Relaxed crystal structures

Mn2FeTi3(PO4)6 (R3), relaxed in HSE06:
{"group": "R3", "cell": {"a": 8.599, "c": 20.865}, "sites": [["Mn", "3a", 0, 0, 0.0022], ["Mn", "3a", 0, 0, 0.497], ["Fe", "3a", 0, 0, 0.1401], ["Ti", "3a", 0, 0, 0.348], ["Ti", "3a", 0, 0, 0.6426], ["Ti", "3a", 0, 0, 0.8531], ["P", "9b", 0.0374, 0.3695, 0.911], ["P", "9b", 0.0467, 0.6743, 0.4131], ["O", "9b", -0.0006, 0.1866, 0.3036], ["O", "9b", -0.0074, 0.8083, 0.8071], ["O", "9b", 0.0081, 0.2132, 0.1831], ["O", "9b", 0.024, 0.1839, 0.9186], ["O", "9b", 0.0243, 0.841, 0.4177], ["O", "9b", 0.1655, 0.6952, 0.3552], ["O", "9b", 0.1615, 0.6965, 0.737], ["O", "9b", 0.1604, 0.4905, 0.2459]]}

Li2MnV3O8 (R3), relaxed in HSE06:
{"group": "R3", "cell": {"a": 5.851, "c": 14.63}, "sites": [["Li", "3a", 0, 0, 0], ["Li", "3a", 0, 0, 0.3814], ["Mn", "3a", 0, 0, 0.6277], ["V", "9b", 0.1474, 0.3391, 0.8366], ["O", "3a", 0, 0, 0.2446], ["O", "3a", 0, 0, 0.7673], ["O", "9b", 0.0295, 0.4974, 0.7666], ["O", "9b", 0.1685, 0.8049, 0.5735]]}

Mn2FeTaO6 (R3), relaxed in HSE06:
{"group": "R3", "cell": {"a": 5.254, "c": 13.928}, "sites": [["Mn", "3a", 0, 0, 0], ["Mn", "3a", 0, 0, 0.4968], ["Fe", "3a", 0, 0, 0.7207], ["Ta", "3a", 0, 0, 0.2164], ["O", "9b", 0.0509, 0.3409, 0.284], ["O", "9b", 0.0551, 0.704, 0.7856]]}

Ca2MnWO6 (R3), relaxed in HSE06:
{"group": "R3", "cell": {"a": 5.547, "c": 13.921}, "sites": [["Ca", "3a", 0, 0, 0], ["Ca", "3a", 0, 0, 0.5001], ["Mn", "3a", 0, 0, 0.2322], ["W", "3a", 0, 0, 0.7239], ["O", "9b", 0.0146, 0.4194, 0.4601], ["O", "9b", 0.0896, 0.7214, 0.3021]]}

MgMnTi2O6 (R3), relaxed in HSE06:
{"group": "R3", "cell": {"a": 5.088, "c": 14.036}, "sites": [["Mg", "3a", 0, 0, 0], ["Mn", "3a", 0, 0, 0.2839], ["Ti", "3a", 0, 0, 0.4975], ["Ti", "3a", 0, 0, 0.79], ["O", "9b", 0.0145, 0.6478, 0.0672], ["O", "9b", 0.0517, 0.35, 0.5572]]}

ZnMnTi2O6 (R3), relaxed in HSE06:
{"group": "R3", "cell": {"a": 5.098, "c": 14.091}, "sites": [["Zn", "3a", 0, 0, 0], ["Mn", "3a", 0, 0, 0.2777], ["Ti", "3a", 0, 0, 0.4908], ["Ti", "3a", 0, 0, 0.7852], ["O", "9b", 0.014, 0.6451, 0.0602], ["O", "9b", 0.048, 0.3487, 0.5488]]}

Mn2Ti3Sn(PO4)6 (R3), relaxed in HSE06:
{"group": "R3", "cell": {"a": 8.656, "c": 21.002}, "sites": [["Mn", "3a", 0, 0, 0.0017], ["Mn", "3a", 0, 0, 0.4974], ["Ti", "3a", 0, 0, 0.1384], ["Ti", "3a", 0, 0, 0.349], ["Ti", "3a", 0, 0, 0.6385], ["Sn", "3a", 0, 0, 0.8515], ["P", "9b", -0.0024, 0.7071, 0.2443], ["P", "9b", 0.0411, 0.3679, 0.4108], ["O", "9b", 0.0004, 0.8137, 0.3035], ["O", "9b", 0.016, 0.1778, 0.4145], ["O", "9b", 0.0245, 0.8381, 0.9196], ["O", "9b", 0.1392, 0.4579, 0.4726], ["O", "9b", 0.1426, 0.4667, 0.3524], ["O", "9b", 0.1417, 0.6785, 0.851], ["O", "9b", 0.161, 0.4781, 0.7407], ["O", "9b", 0.162, 0.6846, 0.2402]]}

Mn2Fe3Cr(PO4)6 (P1), relaxed in HSE06:
{"group": "P1", "cell": {"a": 8.185, "b": 8.217, "c": 8.531, "alpha": 117.84, "beta": 92.87, "gamma": 117.32}, "sites": [["Mn", "1a", 0, 0, 0], ["Mn", "1a", 0.4974, 0.9996, 0.4963], ["Fe", "1a", 0.1382, 0.7005, 0.8367], ["Fe", "1a", 0.3596, 0.3024, 0.658], ["Fe", "1a", 0.6358, 0.6952, 0.3356], ["Cr", "1a", 0.8599, 0.2872, 0.1475], ["P", "1a", 0.0421, 0.7939, 0.2483], ["P", "1a", 0.2524, 0.5244, 0.4613], ["P", "1a", 0.4405, 0.2088, 0.9611], ["P", "1a", 0.5569, 0.79, 0.0332], ["P", "1a", 0.7431, 0.4721, 0.5268], ["P", "1a", 0.9501, 0.2059, 0.7496], ["O", "1a", 0.0514, 0.8407, 0.0889], ["O", "1a", 0.103, 0.3352, 0.2624], ["O", "1a", 0.1064, 0.177, 0.6802], ["O", "1a", 0.1779, 0.641, 0.6021], ["O", "1a", 0.2327, 0.0288, 0.9394], ["O", "1a", 0.2493, 0.9619, 0.4027], ["O", "1a", 0.3311, 0.425, 0.5272], ["O", "1a", 0.3939, 0.8036, 0.9638], ["O", "1a", 0.4108, 0.707, 0.4389], ["O", "1a", 0.4293, 0.1622, 0.7627], ["O", "1a", 0.4628, 0.4231, 0.1016], ["O", "1a", 0.5378, 0.5786, 0.8906], ["O", "1a", 0.5621, 0.8338, 0.2294], ["O", "1a", 0.5863, 0.2908, 0.5531], ["O", "1a", 0.6024, 0.1914, 0.0246], ["O", "1a", 0.6581, 0.5685, 0.4632], ["O", "1a", 0.7457, 0.0387, 0.5925], ["O", "1a", 0.7657, 0.9742, 0.0613], ["O", "1a", 0.8138, 0.354, 0.382], ["O", "1a", 0.8912, 0.8305, 0.324], ["O", "1a", 0.8937, 0.6622, 0.7246], ["O", "1a", 0.9383, 0.1588, 0.9091], ["O", "1a", 0.9948, 0.4328, 0.823], ["O", "1a", 0.9954, 0.5673, 0.1775]]}

CuMn2Ti3(PO4)6 (P1), relaxed in HSE06:
{"group": "P1", "cell": {"a": 8.509, "b": 8.512, "c": 8.526, "alpha": 119.24, "beta": 90.66, "gamma": 119.44}, "sites": [["Cu", "1a", 0, 0, 0], ["Mn", "1a", 0.1335, 0.7116, 0.8511], ["Mn", "1a", 0.6371, 0.7044, 0.3464], ["Ti", "1a", 0.2826, 0.4159, 0.7029], ["Ti", "1a", 0.4932, 0.997, 0.4925], ["Ti", "1a", 0.7854, 0.4071, 0.198], ["P", "1a", 0.0927, 0.9132, 0.3072], ["P", "1a", 0.1898, 0.4986, 0.3924], ["P", "1a", 0.3933, 0.2062, 0.89], ["P", "1a", 0.596, 0.9027, 0.0921], ["P", "1a", 0.6784, 0.4897, 0.5902], ["P", "1a", 0.8923, 0.2009, 0.8049], ["O", "1a", 0.019, 0.5056, 0.3397], ["O", "1a", 0.0575, 0.3839, 0.7944], ["O", "1a", 0.0887, 0.8919, 0.1194], ["O", "1a", 0.1358, 0.1336, 0.473], ["O", "1a", 0.177, 0.3019, 0.2416], ["O", "1a", 0.1922, 0.5228, 0.5851], ["O", "1a", 0.2354, 0.0183, 0.891], ["O", "1a", 0.2507, 0.8917, 0.3594], ["O", "1a", 0.3306, 0.3282, 0.85], ["O", "1a", 0.3824, 0.7003, 0.4318], ["O", "1a", 0.4008, 0.7316, 0.9288], ["O", "1a", 0.4704, 0.1142, 0.732], ["O", "1a", 0.5141, 0.5064, 0.6515], ["O", "1a", 0.5571, 0.3827, 0.0829], ["O", "1a", 0.5638, 0.8745, 0.2584], ["O", "1a", 0.6161, 0.2546, 0.5079], ["O", "1a", 0.6452, 0.1303, 0.1512], ["O", "1a", 0.6941, 0.5239, 0.4275], ["O", "1a", 0.7301, 0.0408, 0.6107], ["O", "1a", 0.7492, 0.8727, 0.0399], ["O", "1a", 0.8315, 0.3225, 0.968], ["O", "1a", 0.8663, 0.6438, 0.7476], ["O", "1a", 0.8999, 0.7311, 0.289], ["O", "1a", 0.9427, 0.0726, 0.838]]}

ZnMn2Ti3(PO4)6 (R3), relaxed in HSE06:
{"group": "R3", "cell": {"a": 8.573, "c": 20.91}, "sites": [["Mn", "3a", 0, 0, 0.0009], ["Mn", "3a", 0, 0, 0.4972], ["Zn", "3a", 0, 0, 0.1428], ["Ti", "3a", 0, 0, 0.3487], ["Ti", "3a", 0, 0, 0.6428], ["Ti", "3a", 0, 0, 0.8524], ["P", "9b", 0.0383, 0.3708, 0.911], ["P", "9b", 0.0435, 0.671, 0.4129], ["O", "9b", -0.0008, 0.1864, 0.3039], ["O", "9b", -0.0049, 0.8089, 0.8066], ["O", "9b", 0.0099, 0.212, 0.1835], ["O", "9b", 0.0247, 0.1845, 0.918], ["O", "9b", 0.0222, 0.8391, 0.4177], ["O", "9b", 0.1625, 0.6919, 0.3551], ["O", "9b", 0.1649, 0.6963, 0.7371], ["O", "9b", 0.1609, 0.4902, 0.2459]]}

CuMn2V3(PO4)6 (P1), relaxed in HSE06:
{"group": "P1", "cell": {"a": 8.41, "b": 8.445, "c": 8.48, "alpha": 119.22, "beta": 90.61, "gamma": 119.21}, "sites": [["Cu", "1a", 0, 0, 0], ["Mn", "1a", 0.1333, 0.7118, 0.8563], ["Mn", "1a", 0.6381, 0.7101, 0.3508], ["V", "1a", 0.28, 0.4169, 0.7074], ["V", "1a", 0.4933, 0.9968, 0.4931], ["V", "1a", 0.7843, 0.4122, 0.2032], ["P", "1a", 0.0939, 0.9159, 0.3125], ["P", "1a", 0.1876, 0.5014, 0.3962], ["P", "1a", 0.3927, 0.207, 0.8905], ["P", "1a", 0.5962, 0.9062, 0.0931], ["P", "1a", 0.6739, 0.4848, 0.5901], ["P", "1a", 0.8895, 0.2024, 0.8083], ["O", "1a", 0.0128, 0.5093, 0.347], ["O", "1a", 0.0587, 0.385, 0.7972], ["O", "1a", 0.0917, 0.8959, 0.1243], ["O", "1a", 0.1324, 0.1352, 0.4774], ["O", "1a", 0.1778, 0.3078, 0.2419], ["O", "1a", 0.1895, 0.5203, 0.5873], ["O", "1a", 0.2312, 0.0205, 0.8932], ["O", "1a", 0.2492, 0.8868, 0.3605], ["O", "1a", 0.3312, 0.3355, 0.8562], ["O", "1a", 0.381, 0.7065, 0.4385], ["O", "1a", 0.4007, 0.7298, 0.9272], ["O", "1a", 0.4685, 0.1112, 0.7325], ["O", "1a", 0.5108, 0.5071, 0.6523], ["O", "1a", 0.5581, 0.3828, 0.0841], ["O", "1a", 0.5621, 0.8761, 0.2596], ["O", "1a", 0.6128, 0.2478, 0.5055], ["O", "1a", 0.6382, 0.1307, 0.1497], ["O", "1a", 0.6911, 0.5199, 0.4268], ["O", "1a", 0.728, 0.0451, 0.6122], ["O", "1a", 0.7535, 0.8784, 0.0448], ["O", "1a", 0.8323, 0.33, 0.9724], ["O", "1a", 0.8624, 0.6353, 0.7471], ["O", "1a", 0.8985, 0.7316, 0.2924], ["O", "1a", 0.9359, 0.0663, 0.8345]]}
